Relaxed structures from a DFT study of the gas-phase ligand exchange ScCl3 + SiH2Cl2 → ScHCl2 + SiHCl3

They can include metastable forms and fragments. Learned potentials proposed many of the starting structures.

An intermediate (5 Cl, 2 H, 1 Sc and 1 Si atoms, singlet), relaxed in ωB97X-D3(BJ):
9
pbc="F F F"
Sc 0.917 0.9 0.76
Cl 2.407 0.146 2.294
Cl -1.595 0.508 0.829
Cl 0.94 3.158 0.502
Cl -2.208 -0.568 -2.04
Si -0.748 -0.925 -0.599
H -0.893 -2.393 -0.552
H 0.377 -1.011 0.488
Cl 0.803 0.185 -1.681
